Relaxed structures from a DFT study of S at the coincidence interface of Cu(111) with Ti(0001)

They can include metastable forms and reference structures, such as a clean host or a free molecule. Learned potentials proposed many of the starting structures, and made any amorphous part.

A periodic cell (Cu83STi36), relaxed in r2SCAN with the first 21 atoms held:
120
Lattice="7.5846 4.379 0 -7.5846 4.379 0 0 0 23.9018" pbc="T T T"
Ti -0.795 1.485 19.975
Ti -3.324 2.944 19.976
Ti 1.733 2.944 19.976
Ti -5.852 4.404 19.991
Ti -0.795 4.404 19.991
Ti 4.261 4.404 19.991
Ti -3.324 5.864 19.975
Ti 1.733 5.864 19.975
Ti -0.795 7.323 19.976
Cu -2.06 2.221 22.222
Cu 0.474 2.211 22.222
Cu 2.997 2.221 22.222
Cu -3.33 4.401 22.222
Cu 1.727 4.401 22.222
Cu 6.783 4.401 22.222
Cu -2.054 6.59 22.222
Cu 0.469 6.6 22.222
Cu 3.002 6.59 22.222
Cu -5.852 4.404 22.43
Cu -0.795 4.404 22.43
Cu 4.261 4.404 22.43
Cu -0.799 1.492 0.441
Cu -3.328 5.87 0.439
Cu 1.729 5.871 0.44
Cu 1.728 1.51 0.48
Cu -4.573 3.67 0.482
Cu -2.079 3.672 0.48
Cu 0.481 3.671 0.484
Cu 2.975 3.671 0.479
Cu 5.539 3.671 0.482
Cu -0.798 5.891 0.481
Cu 4.257 5.889 0.482
Cu 0.448 8.052 0.481
Cu 0.459 0.769 2.53
Cu -3.328 2.956 2.546
Cu -0.803 2.954 2.531
Cu 1.724 2.955 2.546
Cu 4.251 2.955 2.525
Cu -4.594 5.147 2.524
Cu -2.068 5.149 2.523
Cu 0.462 5.149 2.529
Cu 2.986 5.145 2.525
Cu 5.521 5.148 2.528
Cu -0.802 7.339 2.545
Cu 1.726 7.334 2.524
Cu -2.066 2.229 4.605
Cu 0.454 2.231 4.599
Cu 2.985 2.229 4.593
Cu -5.861 4.423 4.589
Cu -3.333 4.427 4.583
Cu -0.807 4.426 4.589
Cu 1.72 4.424 4.591
Cu 4.251 4.424 4.584
Cu 6.78 4.427 4.601
Cu -2.072 6.615 4.586
Cu 0.461 6.617 4.592
Cu 2.986 6.609 4.584
Cu -4.593 3.699 6.638
Cu -2.077 3.701 6.641
Cu 0.451 3.703 6.647
Cu 2.992 3.699 6.634
Cu -3.33 5.89 6.648
Cu -0.809 5.899 6.645
Cu 1.72 5.886 6.649
Cu -0.806 1.51 6.682
Cu 1.716 1.508 6.66
Cu 5.512 3.708 6.653
Cu 4.24 5.884 6.66
Cu 0.461 8.083 6.659
Cu 0.453 0.789 8.749
Cu -3.339 2.974 8.709
Cu -0.803 2.994 8.707
Cu 1.716 2.995 8.681
Cu 4.257 2.979 8.706
Cu -2.07 5.148 8.705
Cu 2.971 5.13 8.72
Cu -4.6 5.173 8.694
Cu 0.432 5.17 8.707
Cu 5.492 5.185 8.74
Cu 1.74 7.34 8.69
Cu -0.81 7.368 8.708
Cu 3.002 2.339 10.757
Cu -2.044 2.371 10.78
Cu -5.746 4.244 10.807
Cu 6.621 4.387 10.822
Cu -3.387 4.458 10.793
Cu 1.609 4.471 10.794
Cu 3.059 6.514 10.802
Cu -2.055 6.554 10.774
Cu 0.469 6.676 10.773
Cu 4.221 4.417 10.886
Cu -0.83 4.478 10.863
S 0.692 1.615 11.412
Ti -4.989 2.932 13.124
Ti 5.1 2.972 13.095
Ti 0.016 3.051 13.086
Ti -2.427 4.377 13.103
Ti 2.64 4.402 13.11
Ti -4.973 5.792 13.107
Ti 0.036 5.822 13.08
Ti 5.088 5.807 13.088
Ti -7.475 4.328 13.162
Ti -0.787 1.489 15.309
Ti -3.299 2.919 15.332
Ti 1.742 2.913 15.31
Ti -3.307 5.859 15.331
Ti 1.717 5.851 15.323
Ti -0.8 7.283 15.349
Ti -5.811 4.383 15.372
Ti -0.779 4.405 15.379
Ti 4.286 4.396 15.363
Ti -2.47 1.468 17.749
Ti 0.051 2.948 17.745
Ti -7.515 4.401 17.747
Ti -2.464 4.401 17.749
Ti 2.592 4.395 17.744
Ti -5.005 2.944 17.752
Ti 5.104 2.947 17.755
Ti -5.007 5.849 17.752
Ti 0.048 5.851 17.755

A periodic cell (Cu84STi36), relaxed in r2SCAN with the first 21 atoms held:
121
Lattice="7.5846 4.379 0 -7.5846 4.379 0 0 0 23.9018" pbc="T T T"
Ti -0.795 1.485 19.975
Ti -3.324 2.944 19.976
Ti 1.733 2.944 19.976
Ti -5.852 4.404 19.991
Ti -0.795 4.404 19.991
Ti 4.261 4.404 19.991
Ti -3.324 5.864 19.975
Ti 1.733 5.864 19.975
Ti -0.795 7.323 19.976
Cu -2.06 2.221 22.222
Cu 0.474 2.211 22.222
Cu 2.997 2.221 22.222
Cu -3.33 4.401 22.222
Cu 1.727 4.401 22.222
Cu 6.783 4.401 22.222
Cu -2.054 6.59 22.222
Cu 0.469 6.6 22.222
Cu 3.002 6.59 22.222
Cu -5.852 4.404 22.43
Cu -0.795 4.404 22.43
Cu 4.261 4.404 22.43
Cu -0.782 1.475 0.435
Cu -3.31 5.853 0.437
Cu 1.745 5.853 0.436
Cu 1.748 1.495 0.48
Cu -4.559 3.655 0.477
Cu -2.064 3.655 0.48
Cu 0.497 3.655 0.476
Cu 2.993 3.655 0.479
Cu 5.554 3.655 0.476
Cu -0.781 5.873 0.48
Cu 4.273 5.875 0.48
Cu 0.465 8.033 0.479
Cu 0.489 0.737 2.518
Cu -3.302 2.929 2.542
Cu -0.773 2.923 2.519
Cu 1.756 2.926 2.539
Cu 4.283 2.923 2.52
Cu -4.562 5.115 2.523
Cu -2.039 5.117 2.524
Cu 0.493 5.114 2.522
Cu 3.016 5.117 2.522
Cu 5.549 5.119 2.518
Cu -0.775 7.305 2.537
Cu 1.755 7.3 2.52
Cu -2.025 2.191 4.584
Cu 0.5 2.186 4.579
Cu 3.034 2.186 4.585
Cu -5.818 4.374 4.576
Cu -3.287 4.383 4.593
Cu -0.763 4.375 4.583
Cu 1.767 4.377 4.587
Cu 4.297 4.381 4.576
Cu 6.822 4.381 4.577
Cu -2.028 6.568 4.585
Cu 0.5 6.562 4.579
Cu 3.03 6.567 4.586
Cu 1.775 1.445 6.627
Cu -0.756 1.453 6.64
Cu -4.54 3.645 6.642
Cu 0.511 3.637 6.641
Cu 3.055 3.641 6.631
Cu 5.573 3.648 6.637
Cu -0.762 5.823 6.638
Cu 1.774 5.83 6.636
Cu 4.307 5.833 6.645
Cu 0.508 8.01 6.624
Cu -2.015 3.637 6.657
Cu -3.276 5.837 6.659
Cu 0.522 0.691 8.663
Cu -3.278 2.9 8.718
Cu -0.725 2.903 8.722
Cu 1.816 2.903 8.658
Cu 4.351 2.92 8.725
Cu -4.535 5.11 8.707
Cu -2.019 5.076 8.73
Cu 0.503 5.106 8.689
Cu 3.036 5.08 8.687
Cu 5.563 5.106 8.717
Cu -0.751 7.254 8.685
Cu 1.798 7.292 8.687
Cu 0.652 2.098 10.68
Cu 1.673 4.332 10.738
Cu 6.83 4.27 10.671
Cu 3.135 2.24 10.783
Cu -1.987 2.257 10.785
Cu -3.351 4.325 10.817
Cu -5.758 4.379 10.796
Cu -0.744 4.366 10.834
Cu 4.251 4.37 10.83
Cu 3.046 6.461 10.766
Cu 0.593 6.615 10.775
Cu -1.962 6.459 10.869
S -1.226 0.979 12.604
Ti -0.011 2.976 12.966
Ti -4.904 3.222 13.047
Ti 2.636 1.564 13.128
Ti 5.212 3.257 13.125
Ti 2.475 4.289 13.094
Ti -2.401 4.613 13.137
Ti 0.005 5.759 13.073
Ti 4.352 6.106 13.222
Ti 0.511 8.425 13.159
Ti -0.925 1.36 15.16
Ti 1.82 6.017 15.242
Ti -3.311 5.965 15.342
Ti 1.594 2.917 15.366
Ti -0.737 4.346 15.368
Ti 4.148 4.375 15.418
Ti -0.8 7.242 15.383
Ti -3.319 3.105 15.525
Ti -5.787 4.476 15.511
Ti 0.047 0.055 17.724
Ti -2.486 1.473 17.727
Ti -0.023 2.88 17.717
Ti 2.536 4.413 17.746
Ti 0.075 5.829 17.744
Ti -5.041 2.944 17.765
Ti 5.1 2.982 17.77
Ti -2.453 4.477 17.769
Ti -4.976 5.878 17.768

A periodic cell (Cu83STi36), relaxed in r2SCAN with the first 21 atoms held:
120
Lattice="7.5846 4.379 0 -7.5846 4.379 0 0 0 23.9018" pbc="T T T"
Ti -0.795 1.485 19.975
Ti -3.324 2.944 19.976
Ti 1.733 2.944 19.976
Ti -5.852 4.404 19.991
Ti -0.795 4.404 19.991
Ti 4.261 4.404 19.991
Ti -3.324 5.864 19.975
Ti 1.733 5.864 19.975
Ti -0.795 7.323 19.976
Cu -2.06 2.221 22.222
Cu 0.474 2.211 22.222
Cu 2.997 2.221 22.222
Cu -3.33 4.401 22.222
Cu 1.727 4.401 22.222
Cu 6.783 4.401 22.222
Cu -2.054 6.59 22.222
Cu 0.469 6.6 22.222
Cu 3.002 6.59 22.222
Cu -5.852 4.404 22.43
Cu -0.795 4.404 22.43
Cu 4.261 4.404 22.43
Cu -0.793 1.484 0.437
Cu -3.322 5.865 0.438
Cu 1.737 5.864 0.437
Cu 1.736 1.504 0.481
Cu -4.569 3.665 0.481
Cu -2.073 3.665 0.482
Cu 0.488 3.666 0.482
Cu 2.982 3.666 0.482
Cu 5.545 3.664 0.481
Cu -0.793 5.884 0.482
Cu 4.265 5.885 0.481
Cu 0.455 8.044 0.482
Cu 0.47 0.757 2.527
Cu -3.321 2.946 2.545
Cu -0.791 2.939 2.525
Cu 1.736 2.943 2.545
Cu 4.265 2.942 2.526
Cu -4.582 5.136 2.527
Cu -2.059 5.136 2.525
Cu 0.476 5.136 2.525
Cu 3 5.136 2.525
Cu 5.531 5.135 2.526
Cu -0.79 7.325 2.545
Cu 1.737 7.32 2.527
Cu -2.056 2.216 4.588
Cu 0.473 2.217 4.595
Cu 3.006 2.213 4.593
Cu -5.846 4.403 4.584
Cu -3.315 4.406 4.595
Cu -0.789 4.404 4.582
Cu 1.74 4.403 4.588
Cu 4.268 4.404 4.588
Cu 6.796 4.409 4.593
Cu -2.052 6.595 4.587
Cu 0.474 6.591 4.596
Cu 3 6.592 4.593
Cu -0.795 1.495 6.646
Cu 1.739 1.489 6.644
Cu -4.571 3.679 6.644
Cu -3.3 5.871 6.647
Cu 1.741 5.852 6.647
Cu 0.48 8.048 6.645
Cu -2.04 3.668 6.656
Cu 0.482 3.687 6.655
Cu 3.011 3.672 6.651
Cu 5.538 3.681 6.652
Cu -0.796 5.861 6.656
Cu 4.267 5.864 6.652
Cu 0.457 0.735 8.665
Cu -3.314 2.944 8.716
Cu 1.749 2.946 8.713
Cu 4.303 2.948 8.718
Cu -0.738 2.95 8.731
Cu -2.066 5.093 8.734
Cu 2.998 5.109 8.717
Cu -4.581 5.168 8.667
Cu 0.453 5.172 8.732
Cu 5.52 5.159 8.718
Cu -0.784 7.327 8.715
Cu 1.777 7.314 8.669
Cu 0.555 2.071 10.795
Cu -1.987 2.338 10.795
Cu 3.089 2.368 10.807
Cu -3.485 4.416 10.801
Cu 1.614 4.397 10.79
Cu 6.634 4.397 10.804
Cu 3.108 6.445 10.807
Cu -1.968 6.479 10.796
Cu 0.578 6.731 10.801
Cu -0.779 4.403 10.905
Cu 4.278 4.401 10.856
S -5.862 4.414 11.293
Ti -2.505 1.447 13.065
Ti -5.016 2.953 13.131
Ti 0.017 3.015 13.119
Ti 5.084 2.98 13.066
Ti -7.528 4.403 13.142
Ti -2.4 4.393 13.12
Ti 2.621 4.399 13.066
Ti 0.001 5.802 13.121
Ti -5.008 5.85 13.137
Ti -0.811 1.499 15.326
Ti -3.316 2.936 15.328
Ti 1.73 2.955 15.329
Ti 4.262 4.402 15.335
Ti 1.729 5.848 15.323
Ti -3.307 5.869 15.326
Ti -0.81 7.314 15.332
Ti -5.851 4.403 15.38
Ti -0.794 4.403 15.405
Ti -2.484 1.473 17.744
Ti 5.101 2.951 17.745
Ti 2.589 4.402 17.744
Ti 0.048 2.947 17.755
Ti -5.014 2.951 17.752
Ti -7.524 4.404 17.752
Ti -2.472 4.4 17.754
Ti -5.011 5.852 17.752
Ti 0.046 5.857 17.755

A periodic cell (Cu84STi36), relaxed in r2SCAN with the first 21 atoms held:
121
Lattice="7.5846 4.379 0 -7.5846 4.379 0 0 0 23.9018" pbc="T T T"
Ti -0.795 1.485 19.975
Ti -3.324 2.944 19.976
Ti 1.733 2.944 19.976
Ti -5.852 4.404 19.991
Ti -0.795 4.404 19.991
Ti 4.261 4.404 19.991
Ti -3.324 5.864 19.975
Ti 1.733 5.864 19.975
Ti -0.795 7.323 19.976
Cu -2.06 2.221 22.222
Cu 0.474 2.211 22.222
Cu 2.997 2.221 22.222
Cu -3.33 4.401 22.222
Cu 1.727 4.401 22.222
Cu 6.783 4.401 22.222
Cu -2.054 6.59 22.222
Cu 0.469 6.6 22.222
Cu 3.002 6.59 22.222
Cu -5.852 4.404 22.43
Cu -0.795 4.404 22.43
Cu 4.261 4.404 22.43
Cu -0.81 1.49 0.439
Cu -3.336 5.869 0.438
Cu 1.719 5.869 0.437
Cu 1.72 1.51 0.477
Cu -4.583 3.669 0.478
Cu -2.09 3.672 0.476
Cu 0.474 3.668 0.48
Cu 2.967 3.67 0.479
Cu 5.531 3.668 0.48
Cu -0.807 5.888 0.477
Cu 4.247 5.887 0.476
Cu 0.44 8.05 0.478
Cu 0.442 0.767 2.52
Cu 4.237 2.95 2.52
Cu -3.348 2.951 2.535
Cu -0.821 2.951 2.518
Cu 1.707 2.954 2.544
Cu -4.611 5.145 2.518
Cu -2.084 5.145 2.519
Cu 0.447 5.143 2.523
Cu 2.969 5.142 2.521
Cu 5.5 5.142 2.522
Cu -0.817 7.332 2.541
Cu 1.71 7.329 2.52
Cu -2.096 2.223 4.58
Cu 0.426 2.23 4.585
Cu 2.964 2.227 4.585
Cu -5.886 4.418 4.574
Cu -3.356 4.418 4.573
Cu -0.828 4.416 4.58
Cu 1.697 4.418 4.595
Cu 4.223 4.413 4.582
Cu 6.754 4.422 4.584
Cu -2.093 6.608 4.582
Cu 0.44 6.605 4.587
Cu 2.961 6.602 4.581
Cu 1.675 1.509 6.626
Cu -4.626 3.693 6.624
Cu -2.103 3.681 6.63
Cu 5.481 3.698 6.639
Cu -3.362 5.879 6.628
Cu -0.833 5.878 6.634
Cu 4.211 5.874 6.643
Cu 0.426 8.073 6.631
Cu -0.849 1.507 6.651
Cu 0.422 3.696 6.657
Cu 2.95 3.686 6.654
Cu 1.694 5.88 6.659
Cu -4.67 5.189 8.65
Cu 0.399 0.766 8.696
Cu -3.379 2.961 8.692
Cu -0.841 2.969 8.723
Cu 1.659 2.969 8.725
Cu 4.229 2.958 8.692
Cu -2.103 5.128 8.667
Cu 2.943 5.115 8.729
Cu 0.417 5.17 8.729
Cu 5.454 5.163 8.718
Cu -0.846 7.337 8.68
Cu 1.686 7.371 8.68
Cu -3.477 4.509 10.665
Cu -2.056 6.514 10.739
Cu 2.875 6.568 10.681
Cu 0.423 2.152 10.813
Cu -2.065 2.299 10.782
Cu 2.969 2.347 10.777
Cu -0.841 4.423 10.829
Cu 4.242 4.378 10.834
Cu 6.661 4.387 10.758
Cu -5.887 4.484 10.793
Cu 0.449 6.726 10.786
Cu 1.579 4.412 10.876
S -3.546 2.311 12.617
Ti 0.239 0.246 13.041
Ti -2.42 4.358 12.962
Ti 2.611 1.579 13.124
Ti 0.194 3.117 13.132
Ti 2.795 4.65 13.129
Ti -0.026 5.775 13.076
Ti -2.526 7.173 13.092
Ti 5.698 5.33 13.222
Ti 2.033 7.542 13.169
Ti -3.366 2.768 15.165
Ti -0.704 7.476 15.243
Ti 1.812 3.006 15.344
Ti 4.295 4.291 15.419
Ti -0.874 4.422 15.368
Ti -3.277 5.728 15.359
Ti 1.662 5.818 15.384
Ti -0.658 1.567 15.524
Ti -5.822 4.499 15.51
Ti -2.483 1.472 17.727
Ti -4.978 2.956 17.725
Ti -2.495 4.309 17.718
Ti 0.008 5.867 17.746
Ti -2.448 7.29 17.746
Ti 2.577 1.519 17.768
Ti 0.103 3.002 17.769
Ti -7.518 4.373 17.765
Ti 2.617 4.416 17.77

A periodic cell (Cu84STi36), relaxed in r2SCAN with the first 21 atoms held:
121
Lattice="7.5846 4.379 0 -7.5846 4.379 0 0 0 23.9018" pbc="T T T"
Ti -0.795 1.485 19.975
Ti -3.324 2.944 19.976
Ti 1.733 2.944 19.976
Ti -5.852 4.404 19.991
Ti -0.795 4.404 19.991
Ti 4.261 4.404 19.991
Ti -3.324 5.864 19.975
Ti 1.733 5.864 19.975
Ti -0.795 7.323 19.976
Cu -2.06 2.221 22.222
Cu 0.474 2.211 22.222
Cu 2.997 2.221 22.222
Cu -3.33 4.401 22.222
Cu 1.727 4.401 22.222
Cu 6.783 4.401 22.222
Cu -2.054 6.59 22.222
Cu 0.469 6.6 22.222
Cu 3.002 6.59 22.222
Cu -5.852 4.404 22.43
Cu -0.795 4.404 22.43
Cu 4.261 4.404 22.43
Cu -0.705 1.48 0.435
Cu -3.231 5.86 0.434
Cu 1.825 5.858 0.434
Cu 1.822 1.501 0.476
Cu -4.486 3.663 0.465
Cu -1.991 3.659 0.488
Cu 0.569 3.664 0.468
Cu 3.064 3.657 0.487
Cu 5.625 3.666 0.468
Cu -0.705 5.881 0.479
Cu 4.352 5.88 0.478
Cu 0.536 8.036 0.486
Cu 0.627 0.749 2.52
Cu -3.164 2.94 2.539
Cu -0.635 2.937 2.519
Cu 1.889 2.937 2.537
Cu 4.424 2.938 2.517
Cu -4.422 5.129 2.509
Cu -1.898 5.133 2.525
Cu 0.633 5.13 2.514
Cu 3.159 5.126 2.522
Cu 5.689 5.133 2.519
Cu -0.638 7.32 2.541
Cu 1.895 7.312 2.513
Cu -1.821 2.212 4.586
Cu 0.699 2.204 4.581
Cu 3.238 2.205 4.569
Cu -5.616 4.394 4.563
Cu -3.086 4.404 4.582
Cu -0.557 4.399 4.577
Cu 1.968 4.393 4.579
Cu 4.502 4.397 4.58
Cu 7.021 4.402 4.589
Cu -1.825 6.592 4.591
Cu 0.705 6.585 4.574
Cu 3.232 6.584 4.576
Cu 2.045 1.47 6.607
Cu -4.277 3.667 6.623
Cu -1.746 3.679 6.643
Cu 0.773 3.657 6.636
Cu 3.315 3.656 6.625
Cu 2.04 5.849 6.625
Cu -3.005 5.867 6.649
Cu -0.486 5.858 6.634
Cu 4.576 5.859 6.628
Cu 0.776 8.043 6.626
Cu -0.49 1.481 6.66
Cu 5.837 3.673 6.669
Cu 0.868 0.756 8.668
Cu -2.931 2.929 8.678
Cu 2.117 2.909 8.657
Cu -0.422 2.951 8.739
Cu -4.197 5.14 8.666
Cu -1.667 5.145 8.723
Cu 0.825 5.111 8.671
Cu 3.399 5.113 8.653
Cu 5.885 5.144 8.738
Cu -0.406 7.295 8.707
Cu 2.126 7.297 8.663
Cu 4.652 2.949 8.758
Cu 2.179 4.378 10.606
Cu 7.24 4.407 10.638
Cu -5.319 4.365 10.674
Cu -2.901 4.366 10.69
Cu 1.004 6.5 10.727
Cu 3.532 6.504 10.745
Cu 0.944 2.247 10.8
Cu 3.449 2.213 10.837
Cu -1.539 2.231 10.885
Cu -0.355 4.434 10.934
Cu -1.6 6.572 10.905
Cu 4.732 4.382 10.96
S -6.57 3.797 12.522
Ti 2.275 1.398 13.007
Ti 2.356 4.258 13.04
Ti -2.679 1.724 13.144
Ti -2.508 4.505 13.12
Ti 4.686 2.784 13.161
Ti -0.132 3.054 13.182
Ti 6.591 4.565 13.166
Ti -0.07 6.078 13.161
Ti 2.792 7.009 13.21
Ti -6.229 4.245 15.143
Ti 4.133 4.532 15.307
Ti 1.687 2.879 15.366
Ti -0.937 4.473 15.389
Ti -3.627 5.737 15.369
Ti 1.595 5.747 15.365
Ti -1.093 7.289 15.426
Ti -0.923 1.552 15.5
Ti -3.365 3.014 15.55
Ti 0.003 0.015 17.729
Ti 4.961 2.946 17.742
Ti -5.095 2.972 17.719
Ti -5.123 5.762 17.726
Ti -0.011 3.001 17.761
Ti -2.474 4.444 17.788
Ti 2.551 4.403 17.752
Ti 5.044 5.817 17.778
Ti 0.002 5.869 17.772

A periodic cell (Cu84STi36), relaxed in r2SCAN with the first 21 atoms held:
121
Lattice="7.5846 4.379 0 -7.5846 4.379 0 0 0 23.9018" pbc="T T T"
Ti -0.795 1.485 19.975
Ti -3.324 2.944 19.976
Ti 1.733 2.944 19.976
Ti -5.852 4.404 19.991
Ti -0.795 4.404 19.991
Ti 4.261 4.404 19.991
Ti -3.324 5.864 19.975
Ti 1.733 5.864 19.975
Ti -0.795 7.323 19.976
Cu -2.06 2.221 22.222
Cu 0.474 2.211 22.222
Cu 2.997 2.221 22.222
Cu -3.33 4.401 22.222
Cu 1.727 4.401 22.222
Cu 6.783 4.401 22.222
Cu -2.054 6.59 22.222
Cu 0.469 6.6 22.222
Cu 3.002 6.59 22.222
Cu -5.852 4.404 22.43
Cu -0.795 4.404 22.43
Cu 4.261 4.404 22.43
Cu -0.794 1.456 0.429
Cu -3.32 5.837 0.431
Cu 1.737 5.834 0.427
Cu 1.738 1.479 0.473
Cu -4.567 3.638 0.469
Cu -2.073 3.638 0.469
Cu 0.488 3.635 0.468
Cu 2.985 3.637 0.471
Cu 5.543 3.637 0.469
Cu -0.79 5.858 0.474
Cu 4.265 5.86 0.474
Cu 0.455 8.014 0.466
Cu 0.47 0.701 2.498
Cu -3.318 2.898 2.528
Cu -0.793 2.888 2.505
Cu 1.739 2.892 2.526
Cu 4.266 2.892 2.51
Cu -4.578 5.087 2.511
Cu -2.054 5.085 2.508
Cu 0.478 5.081 2.506
Cu 3 5.084 2.507
Cu 5.528 5.085 2.511
Cu -0.791 7.273 2.522
Cu 1.74 7.268 2.499
Cu -5.843 4.33 4.548
Cu -2.055 2.141 4.572
Cu 0.473 2.127 4.552
Cu 3.008 2.144 4.576
Cu -3.306 4.34 4.568
Cu -0.784 4.327 4.556
Cu 1.746 4.327 4.564
Cu 4.265 4.332 4.572
Cu 6.794 4.331 4.559
Cu -2.053 6.523 4.564
Cu 0.478 6.518 4.551
Cu 3.005 6.52 4.559
Cu -0.795 1.381 6.618
Cu 1.745 1.379 6.609
Cu 0.487 3.543 6.585
Cu -4.561 3.591 6.591
Cu -2.037 3.576 6.625
Cu 3.011 3.581 6.649
Cu 5.539 3.585 6.618
Cu -3.304 5.779 6.634
Cu -0.787 5.769 6.601
Cu 1.742 5.764 6.598
Cu 4.253 5.772 6.633
Cu 0.479 7.957 6.598
Cu 0.46 4.93 8.573
Cu 1.799 7.238 8.601
Cu 0.472 0.631 8.661
Cu -3.309 2.842 8.675
Cu -0.757 2.809 8.682
Cu 1.764 2.796 8.684
Cu 4.315 2.851 8.697
Cu -4.569 5.029 8.664
Cu -2.039 4.997 8.684
Cu 2.959 5.017 8.727
Cu 5.482 5.046 8.67
Cu -0.763 7.208 8.674
Cu 0.761 6.205 10.474
Cu 3.107 2.094 10.731
Cu -1.989 2.242 10.743
Cu -5.812 4.293 10.743
Cu 6.584 4.47 10.708
Cu -1.995 6.36 10.737
Cu 0.543 2.008 10.789
Cu 1.704 4.105 10.841
Cu -3.401 4.265 10.801
Cu -0.778 4.273 10.846
Cu 3.163 6.388 10.821
Cu 4.213 4.247 10.859
S 0.1 7.522 11.978
Ti 5.203 3.061 13.02
Ti -2.59 1.562 13.068
Ti 2.587 1.557 13.097
Ti -5.15 3.023 13.063
Ti -0.02 3.02 13.066
Ti -2.511 4.42 13.141
Ti 2.662 4.427 13.148
Ti -0.014 5.66 13.252
Ti 0.049 0.378 13.505
Ti -3.429 2.944 15.337
Ti 1.614 2.934 15.315
Ti -3.3 6.012 15.303
Ti 4.353 4.408 15.352
Ti -5.718 4.46 15.434
Ti 1.747 5.912 15.363
Ti -0.794 7.314 15.442
Ti -0.934 1.679 15.482
Ti -0.838 4.402 15.468
Ti 0.067 0.061 17.727
Ti -2.5 4.413 17.734
Ti 2.602 4.401 17.729
Ti -2.519 1.504 17.772
Ti 2.589 1.507 17.766
Ti -5.034 2.963 17.774
Ti 0.056 2.987 17.788
Ti 5.131 2.973 17.759
Ti 0.047 5.868 17.782

A periodic cell (Cu83STi36), relaxed in r2SCAN with the first 21 atoms held:
120
Lattice="7.5846 4.379 0 -7.5846 4.379 0 0 0 23.9018" pbc="T T T"
Ti -0.795 1.485 19.975
Ti -3.324 2.944 19.976
Ti 1.733 2.944 19.976
Ti -5.852 4.404 19.991
Ti -0.795 4.404 19.991
Ti 4.261 4.404 19.991
Ti -3.324 5.864 19.975
Ti 1.733 5.864 19.975
Ti -0.795 7.323 19.976
Cu -2.06 2.221 22.222
Cu 0.474 2.211 22.222
Cu 2.997 2.221 22.222
Cu -3.33 4.401 22.222
Cu 1.727 4.401 22.222
Cu 6.783 4.401 22.222
Cu -2.054 6.59 22.222
Cu 0.469 6.6 22.222
Cu 3.002 6.59 22.222
Cu -5.852 4.404 22.43
Cu -0.795 4.404 22.43
Cu 4.261 4.404 22.43
Cu -0.787 1.488 0.442
Cu -3.316 5.866 0.441
Cu 1.742 5.866 0.441
Cu 1.74 1.507 0.482
Cu -4.563 3.667 0.482
Cu -2.068 3.667 0.484
Cu 0.492 3.667 0.482
Cu 2.987 3.668 0.484
Cu 5.55 3.668 0.482
Cu -0.787 5.886 0.482
Cu 4.269 5.885 0.483
Cu 0.458 8.047 0.484
Cu 0.482 0.762 2.532
Cu -3.308 2.95 2.549
Cu -0.78 2.947 2.529
Cu 1.746 2.949 2.549
Cu 4.275 2.946 2.523
Cu -4.572 5.14 2.528
Cu -2.045 5.141 2.53
Cu 0.485 5.141 2.529
Cu 3.009 5.139 2.531
Cu 5.542 5.141 2.531
Cu -0.782 7.329 2.55
Cu 1.747 7.325 2.523
Cu -2.034 2.222 4.598
Cu 0.491 2.221 4.6
Cu 3.025 2.221 4.594
Cu -5.825 4.408 4.591
Cu -3.302 4.418 4.591
Cu -0.772 4.415 4.592
Cu 1.757 4.415 4.598
Cu 4.28 4.41 4.589
Cu 6.814 4.415 4.597
Cu -2.041 6.607 4.595
Cu 0.494 6.605 4.596
Cu 3.014 6.6 4.591
Cu 1.776 1.484 6.646
Cu -2.043 3.69 6.635
Cu 0.507 3.696 6.637
Cu -0.771 5.892 6.646
Cu 4.275 5.869 6.647
Cu -0.769 1.484 6.654
Cu -4.55 3.682 6.655
Cu 3.027 3.674 6.657
Cu 5.556 3.698 6.656
Cu -3.284 5.873 6.667
Cu 1.758 5.875 6.662
Cu 0.505 8.07 6.66
Cu 0.518 0.724 8.749
Cu 1.806 2.95 8.741
Cu -3.321 2.95 8.72
Cu 4.317 2.955 8.729
Cu -2.034 5.136 8.732
Cu 3.029 5.126 8.726
Cu 5.52 5.135 8.732
Cu -4.559 5.154 8.728
Cu 0.501 5.191 8.732
Cu -0.762 7.337 8.723
Cu 1.784 7.341 8.727
S -0.616 2.961 8.793
Cu -1.933 2.326 10.829
Cu 3.109 2.324 10.825
Cu -3.393 4.425 10.81
Cu 1.705 4.449 10.814
Cu 6.716 4.395 10.814
Cu -1.951 6.511 10.815
Cu 3.127 6.531 10.811
Cu 0.571 6.69 10.815
Cu 0.617 2.122 10.906
Cu -5.81 4.396 10.887
Cu 4.306 4.421 10.883
Cu -0.73 4.43 10.951
Ti -5.051 2.963 13.103
Ti -0.006 2.975 13.149
Ti 5.061 2.973 13.106
Ti -7.509 4.4 13.097
Ti -2.458 4.401 13.105
Ti 2.599 4.376 13.11
Ti -5.052 5.818 13.092
Ti 0.01 5.83 13.095
Ti 5.059 5.816 13.078
Ti -0.828 1.466 15.326
Ti -3.324 2.936 15.317
Ti 1.728 2.931 15.334
Ti -3.35 5.859 15.325
Ti 1.712 5.851 15.322
Ti -0.805 7.317 15.324
Ti -5.869 4.404 15.36
Ti -0.816 4.418 15.373
Ti 4.243 4.407 15.367
Ti -5.016 2.949 17.746
Ti 0.037 2.951 17.75
Ti 5.095 2.951 17.746
Ti -7.531 4.401 17.749
Ti -2.476 4.4 17.75
Ti -2.491 1.474 17.75
Ti 2.58 4.4 17.75
Ti -5.019 5.851 17.752
Ti 0.039 5.853 17.751
